Relaxed surfaces of Ni13Zn6Ga4Os (P1)

Miller indices refer to the conventional cell with roughly a = 5.0 Å, b = 10.8 Å, c = 6.3 Å, alpha = 89.8°, beta = 82.8°, gamma = 122.5°. A slab's termination, or an adsorbate's site, needn't be the most stable one. Unless it was free, the lattice is the bulk crystal's, which may come from another functional.

A (001) slab (8 Ga, 26 Ni, 2 Os and 12 Zn atoms), relaxed in r2SCAN with the first 16 atoms held:
48
Lattice="4.9903 0 0 0.8834 9.0827 0 0 0 24.766" pbc="T T F"
Ga 2.206 8.211 11.228
Ni 0.401 1.41 11.323
Zn 2.951 1.446 11.253
Ni 1.856 3.704 11.337
Zn 4.331 3.696 11.256
Zn 0.806 5.911 11.328
Ni 3.28 5.939 11.35
Ni 4.709 8.233 11.4
Os 1.945 0.343 13.386
Ga 0.944 2.709 13.366
Ni 3.469 2.682 13.379
Zn 2.412 4.903 13.435
Ni 4.889 4.903 13.399
Ga 3.86 7.103 13.426
Ni 1.357 7.165 13.384
Ga 4.443 0.377 13.46
Ga 3.488 0.959 7.021
Ga 4.999 3.313 7.095
Ga 2.931 7.724 7.055
Zn 1.506 5.503 7.158
Os 0.992 0.951 7.337
Ni 2.514 3.229 7.326
Ni 5.425 7.795 7.329
Ni 3.987 5.532 7.364
Ni 2.505 0.039 9.249
Ni 4.01 2.296 9.199
Ni 0.458 4.598 9.245
Ni 4.969 0.024 9.337
Ni 2.938 4.573 9.291
Ni 1.931 6.811 9.259
Zn 4.411 6.874 9.34
Zn 1.494 2.377 9.361
Ni 4.977 1.739 15.409
Ni 3.868 3.985 15.441
Zn 5.341 6.223 15.44
Zn 2.489 1.758 15.462
Ni 1.357 3.986 15.454
Ni 2.809 6.239 15.475
Ni 1.786 8.488 15.462
Ni 4.278 8.498 15.491
Ni 1.35 0.787 17.356
Ni 2.773 3.11 17.392
Ni 4.178 5.368 17.383
Ni 5.678 7.607 17.413
Zn 5.252 3.09 17.527
Ga 3.175 7.622 17.547
Zn 3.868 0.838 17.563
Zn 1.689 5.318 17.621

A (-241) slab (20 Ga, 65 Ni, 5 Os and 30 Zn atoms), relaxed in r2SCAN with the first 24 atoms held:
120
Lattice="9.9681 0 0 -3.791 13.5855 0 0 0 22.875" pbc="T T F"
Ni 1.803 12.429 11.324
Ni 4.292 1.115 11.437
Zn 6.778 1.082 11.448
Ga 5.407 3.364 11.421
Zn -1.262 5.743 11.439
Ni 1.257 5.672 11.432
Ni 6.229 5.671 11.369
Ga 3.717 5.799 11.381
Ni 2.395 7.898 11.404
Ni 4.897 7.91 11.447
Ga 0.94 10.112 11.438
Ni -3.156 12.453 11.425
Zn 4.368 12.48 11.385
Zn 1.751 1.05 11.515
Ni 9.245 1.135 11.467
Ga 0.297 3.386 11.518
Os 2.866 3.393 11.453
Ni 7.836 3.375 11.461
Ni 7.353 7.903 11.456
Zn 5.947 10.128 11.46
Ni -1.561 10.159 11.528
Ni 3.452 10.187 11.454
Zn -0.648 12.501 11.52
Ni -0.1 7.926 11.551
Zn 6.205 0.771 7.121
Ga 3.363 5.278 7.107
Ga 1.691 7.711 7.13
Ga -1.046 12.045 7.097
Ga 8.252 5.294 7.169
Zn 6.686 7.676 7.208
Zn 3.993 12.023 7.172
Zn 1.196 0.793 7.268
Zn -0.261 2.974 7.267
Zn 4.741 2.974 7.275
Ni 3.679 0.719 7.363
Ni 8.643 0.769 7.423
Ni 2.264 3.04 7.408
Ni 7.242 3.026 7.441
Os 0.821 5.343 7.392
Ni 5.792 5.287 7.422
Ni -0.758 7.578 7.43
Ni 4.192 7.573 7.362
Ni 0.374 9.82 7.38
Ni 2.877 9.8 7.412
Ni 5.349 9.809 7.419
Ni 1.44 12.093 7.422
Ni -2.123 9.87 7.534
Ni 6.447 12.069 7.475
Ni 2.732 6.619 9.257
Zn 5.278 6.642 9.34
Ni 7.716 6.606 9.314
Ni 3.35 13.416 9.269
Ni 3.287 2.064 9.356
Ni 5.787 2.07 9.353
Ni 8.263 2.069 9.411
Ni -0.673 4.322 9.428
Ga 1.84 4.32 9.377
Ni 4.33 4.346 9.37
Zn 6.853 4.31 9.407
Ni 1.396 8.848 9.378
Zn 3.886 8.848 9.422
Ni 6.352 8.865 9.397
Os -0.062 11.147 9.369
Ga 2.514 11.128 9.359
Ni 4.926 11.141 9.389
Ni -1.623 13.42 9.358
Ga 0.865 13.536 9.362
Zn 5.851 13.492 9.4
Ni 0.789 2.104 9.462
Zn 0.267 6.664 9.479
Zn -1.149 8.796 9.493
Ga -2.598 11.159 9.475
Ni 4.721 4.675 13.388
Zn 7.26 4.708 13.443
Zn 5.892 6.909 13.445
Ga 2.824 11.629 13.441
Ni 0.28 0.162 13.5
Ni 5.28 0.167 13.454
Ni 7.793 0.169 13.523
Ga 3.817 2.355 13.507
Ni 6.341 2.434 13.54
Zn 8.815 2.374 13.524
Ni -0.243 4.685 13.497
Zn 0.85 6.869 13.511
Ni -1.62 6.991 13.545
Ni 3.395 6.971 13.495
Ga 4.502 9.191 13.456
Ni 0.374 11.515 13.503
Ni 5.35 11.513 13.453
Zn -2.163 11.565 13.483
Ni 2.791 0.163 13.618
Ni 1.342 2.41 13.622
Zn 2.258 4.725 13.575
Ga -0.614 9.21 13.554
Os 1.971 9.21 13.565
Ni 6.95 9.216 13.571
Ni 3.883 10.502 15.342
Ni 8.247 3.773 15.444
Ni 4.392 5.996 15.435
Ni 5.484 8.231 15.439
Ni -1.089 10.543 15.436
Ni -0.107 1.481 15.5
Os 4.909 1.482 15.512
Ni 3.302 3.73 15.489
Ni -0.614 6.02 15.498
Ni 1.909 6.046 15.519
Ni 6.892 6.01 15.452
Ni 0.52 8.259 15.503
Ni -2.472 12.856 15.487
Ni 2.519 12.866 15.476
Zn 5.036 12.775 15.611
Zn 0.744 3.849 15.677
Ga 5.737 3.894 15.711
Zn -1.98 8.2 15.746
Ga 3.07 8.156 15.748
Zn 6.4 10.546 15.653
Zn 1.41 10.607 15.75
Zn 0.02 12.749 15.712
Ga 2.333 1.485 15.795
Ga 7.424 1.488 15.764

A (04-1) slab (20 Ga, 65 Ni, 5 Os and 30 Zn atoms), relaxed in r2SCAN with the first 24 atoms held:
120
Lattice="4.9903 0 0 -2.571 27.1763 0 0 0 22.819" pbc="T T F"
Os 2.828 0.216 11.349
Ga 2.153 20.54 11.318
Ga 0.336 0.163 11.41
Ni -0.033 4.817 11.396
Ni 3.489 7.045 11.408
Ga 0.963 7.068 11.427
Zn -0.639 9.397 11.444
Ni 0.491 11.577 11.403
Ni 2.988 11.552 11.412
Ni -0.945 13.8 11.371
Zn 1.568 13.767 11.386
Zn -0.037 16.102 11.424
Zn -1.385 18.311 11.408
Ni 1.103 18.332 11.377
Ni -0.351 20.604 11.356
Ga 0.499 22.999 11.408
Ni -0.823 25.098 11.384
Ni 1.697 25.122 11.383
Ni 1.284 2.536 11.458
Zn 3.834 2.614 11.462
Zn 2.446 4.752 11.472
Ni 1.876 9.327 11.485
Ni 2.437 16.095 11.458
Ni -1.989 22.852 11.501
Ga 3.585 11.872 7.003
Ga 2.952 5.052 7.071
Zn 2.12 14.287 7.147
Zn -0.147 25.432 7.106
Zn 0.808 0.582 7.158
Zn 4.479 2.849 7.242
Ga 1.267 7.583 7.178
Ga -0.793 18.761 7.164
Zn 2.579 21.075 7.213
Ni 1.955 2.857 7.349
Ni 0.437 5.166 7.314
Ni -0.022 9.668 7.35
Zn 0.69 16.469 7.264
Ni 3.288 0.612 7.439
Ni 3.803 7.351 7.446
Ni 2.493 9.691 7.371
Os 1.092 11.92 7.376
Ni -0.385 14.161 7.416
Ni 3.174 16.558 7.4
Ni 1.717 18.731 7.376
Ni 0.124 21.003 7.409
Ni 1.228 23.233 7.39
Ni -1.248 23.258 7.39
Ni 2.341 25.441 7.38
Ni -1.199 26.45 9.242
Ni 0.878 3.782 9.332
Ni 3.405 3.799 9.329
Os 1.921 6.064 9.264
Ni -0.975 10.671 9.324
Ni 2.599 12.872 9.3
Ni -0.381 17.411 9.326
Ni -1.83 19.639 9.295
Zn 0.658 19.604 9.334
Ni 0.228 24.201 9.311
Ga 1.283 26.383 9.265
Ni 4.725 1.535 9.424
Ga 2.199 1.663 9.359
Ga 4.411 6.012 9.365
Ni 0.383 8.373 9.408
Zn 2.927 8.452 9.407
Ga 0.048 12.892 9.407
Ni 1.015 15.172 9.37
Zn 3.474 15.207 9.379
Ni 2.097 17.395 9.369
Zn -0.915 21.922 9.373
Ni 1.572 21.917 9.398
Zn -2.254 24.139 9.403
Zn 1.524 10.58 9.458
Ni -0.075 7.968 13.443
Zn 2.453 7.958 13.448
Zn -0.523 12.489 13.423
Ni 1.96 12.481 13.447
Ga 3.061 14.735 13.375
Ni 0.525 14.774 13.435
Ga 1.468 17.141 13.425
Ni 0.111 19.24 13.448
Ga -1.34 21.534 13.437
Ga 1.863 1.242 13.481
Ni 4.348 1.228 13.471
Zn 0.281 3.561 13.474
Ni 1.375 5.747 13.488
Ni 3.883 5.728 13.451
Zn 0.845 10.264 13.462
Ni 2.625 19.283 13.46
Os 1.14 21.544 13.451
Ni -0.41 23.868 13.54
Zn 2.145 23.953 13.511
Ni -1.721 26.133 13.457
Zn 0.757 26.091 13.495
Ni 2.773 3.489 13.585
Ni 3.309 10.264 13.551
Ni -1.033 17.019 13.582
Ni 0.828 2.115 15.395
Ni 4.239 4.427 15.442
Ni 2.85 6.665 15.412
Ni 1.387 8.969 15.422
Ni 0.873 13.421 15.444
Ni 3.376 13.422 15.408
Os 1.981 15.683 15.402
Ni -0.871 20.302 15.383
Ni 2.62 22.526 15.449
Ni -0.335 27.07 15.428
Ni 2.167 27.05 15.43
Ni -0.268 11.153 15.461
Ni 0.524 17.904 15.467
Ni 1.012 24.816 15.502
Zn 0.348 6.65 15.571
Ga 3.872 8.878 15.635
Zn 1.595 20.157 15.642
Zn 3.375 2.09 15.674
Zn 1.764 4.412 15.663
Ga 2.2 11.316 15.655
Zn 3.06 18.054 15.729
Ga 0.107 22.564 15.703
Zn -1.497 24.892 15.669
Ga -0.502 15.611 15.816

A (010) slab (8 Ga, 26 Ni, 2 Os and 12 Zn atoms), relaxed in r2SCAN with the first 24 atoms held:
48
Lattice="4.9903 0 0 0.8636 6.2011 0 0 0 31.6244" pbc="T T F"
Ga 0.944 3.803 11.628
Ni 3.469 3.818 11.655
Ni 4.938 5.916 12.407
Zn 2.426 6.002 12.357
Zn 2.951 1.814 13.078
Ni 0.401 1.886 13.108
Ga 4.443 4.108 13.943
Os 1.945 4.038 13.983
Ni 0.001 0.012 14.714
Ni 3.384 6.189 14.706
Ga 1.323 1.999 15.389
Ni 3.825 2.168 15.351
Ni 5.464 4.24 16.235
Ga 2.977 4.287 16.293
Zn 3.566 0.218 16.95
Ni 1.063 0.188 16.972
Ni 2.397 2.325 17.64
Zn 4.913 2.307 17.67
Zn 1.528 4.496 18.483
Ni 4.006 4.46 18.487
Ni 2.085 0.392 19.196
Ni 4.578 0.366 19.196
Zn 3.448 2.435 19.883
Ni 0.973 2.515 19.867
Ga 3.815 3.469 7.207
Ni 1.347 3.554 7.4
Zn 5.19 5.636 7.887
Ni 2.742 5.555 8.015
Zn 0.775 1.473 8.482
Ni 3.235 1.523 8.571
Ni 4.904 3.617 9.457
Zn 2.443 3.657 9.497
Ni 1.316 5.753 10.128
Ni 3.832 5.771 10.152
Zn 4.302 1.609 10.811
Ni 1.812 1.677 10.798
Ni 2.654 4.659 20.737
Ga 5.11 4.632 20.753
Ni 3.178 0.504 21.443
Zn 0.663 0.608 21.376
Zn 2.045 2.644 22.014
Ni 4.493 2.737 22.109
Os 1.263 4.833 23.106
Ga 3.765 4.955 23.324
Ni 1.732 0.794 23.578
Ni 4.262 0.808 23.625
Ni 2.997 2.864 24.149
Ga 0.523 2.734 24.37

A (201) slab (20 Ga, 65 Ni, 5 Os and 30 Zn atoms), relaxed in r2SCAN with the first 24 atoms held:
120
Lattice="10.8165 0 0 -2.715 12.5335 0 0 0 22.9089" pbc="T T F"
Ga 0.011 4.28 11.319
Ni -1.369 10.376 11.342
Zn 2.703 4.194 11.409
Zn 5.359 4.261 11.369
Zn 7.997 4.274 11.43
Ni 1.333 10.434 11.38
Ni 3.983 10.45 11.395
Ni 6.7 10.468 11.416
Ni 5.372 0.019 11.506
Ni 1.351 2.131 11.542
Ni 4.042 2.117 11.549
Ni 1.339 6.292 11.529
Ni 4.013 6.311 11.498
Ni 9.454 6.284 11.519
Ga 8.082 8.322 11.547
Ga 5.314 8.412 11.517
Ni -2.699 12.526 11.508
Zn -0.039 12.526 11.531
Zn 5.283 12.526 11.535
Ni 6.678 2.139 11.559
Os 9.47 2.13 11.55
Ni 6.667 6.355 11.556
Ga 0.04 8.364 11.589
Zn 2.674 8.351 11.569
Ga 2.669 3.621 7.1
Zn 5.417 3.55 7.206
Zn 8.095 3.605 7.19
Zn -0.093 3.655 7.162
Ga 7.997 7.735 7.242
Zn 8.022 11.862 7.212
Ga 0.027 7.667 7.268
Ga 2.726 7.71 7.265
Zn 2.66 11.926 7.266
Zn 5.358 7.663 7.356
Ni -1.372 9.758 7.381
Ni 1.33 9.755 7.412
Ni 4.021 9.788 7.419
Ni 6.672 9.777 7.409
Ni -0.072 11.907 7.421
Os 1.362 1.478 7.492
Ni 4.007 1.503 7.5
Ni 6.768 1.47 7.524
Ni 9.444 1.47 7.497
Ni 3.99 5.61 7.497
Ni 6.735 5.649 7.501
Ni 1.37 5.676 7.487
Ni 5.363 11.912 7.472
Ni 9.394 5.738 7.551
Ni 1.344 3.833 9.28
Ni 4.045 3.841 9.302
Ni 6.696 3.843 9.31
Ni 9.436 3.88 9.327
Ga -0.013 10.233 9.326
Os -1.349 8.05 9.444
Zn 2.693 10.138 9.387
Zn 5.36 10.206 9.372
Zn 8.002 10.221 9.369
Ni -1.401 12.226 9.441
Ni 1.346 12.217 9.424
Ni 3.984 12.24 9.419
Ga -0.011 1.764 9.491
Ga 2.74 1.786 9.54
Zn 5.378 1.761 9.515
Ga 8.045 1.817 9.459
Ni 0.021 5.949 9.464
Zn 7.997 5.935 9.52
Zn 2.682 5.961 9.5
Ni 5.359 5.96 9.453
Ni 1.344 8.049 9.462
Ni 4.037 8.043 9.46
Ni 6.676 8.06 9.472
Ni 6.699 12.287 9.484
Ni 9.444 4.485 13.445
Zn 2.649 10.838 13.42
Ga 8.104 10.87 13.376
Ga 5.331 2.477 13.538
Ni 1.35 4.527 13.488
Ni 3.991 4.53 13.511
Ni 6.717 4.562 13.533
Zn -0.012 10.806 13.452
Zn 5.291 10.874 13.477
Ni 1.311 0.378 13.599
Ni 4.049 0.384 13.584
Ni 6.645 0.398 13.616
Ni 9.466 0.369 13.593
Ga 0.029 2.447 13.643
Zn 2.69 2.416 13.589
Ga 8.067 2.395 13.573
Zn -0.03 6.583 13.565
Ni 2.67 6.623 13.551
Zn 5.298 6.559 13.578
Ni 8.106 6.595 13.552
Ni -1.359 8.745 13.597
Ni 1.321 8.728 13.611
Ni 3.984 8.747 13.625
Os 6.735 8.717 13.624
Ni 6.732 11.04 15.407
Ni -1.395 11.11 15.422
Ni 1.295 11.118 15.446
Ni 2.67 0.672 15.535
Ni 1.34 2.773 15.539
Ni 9.417 2.798 15.548
Ni -1.388 6.967 15.512
Ni 1.335 7.007 15.506
Ni 3.974 7.05 15.536
Ni 4.002 11.088 15.49
Ni 8.077 0.645 15.563
Ni 4.061 2.768 15.556
Os 6.74 2.78 15.57
Zn 2.666 4.917 15.597
Ga 8.089 4.947 15.647
Ni 6.73 7.005 15.553
Zn 0 4.878 15.685
Ga 2.61 9.088 15.73
Zn -0.062 0.647 15.777
Zn 5.332 0.61 15.821
Zn 5.301 4.941 15.78
Zn -0.035 9.039 15.761
Ga 5.333 9.048 15.817
Ga 8.162 9.04 15.8
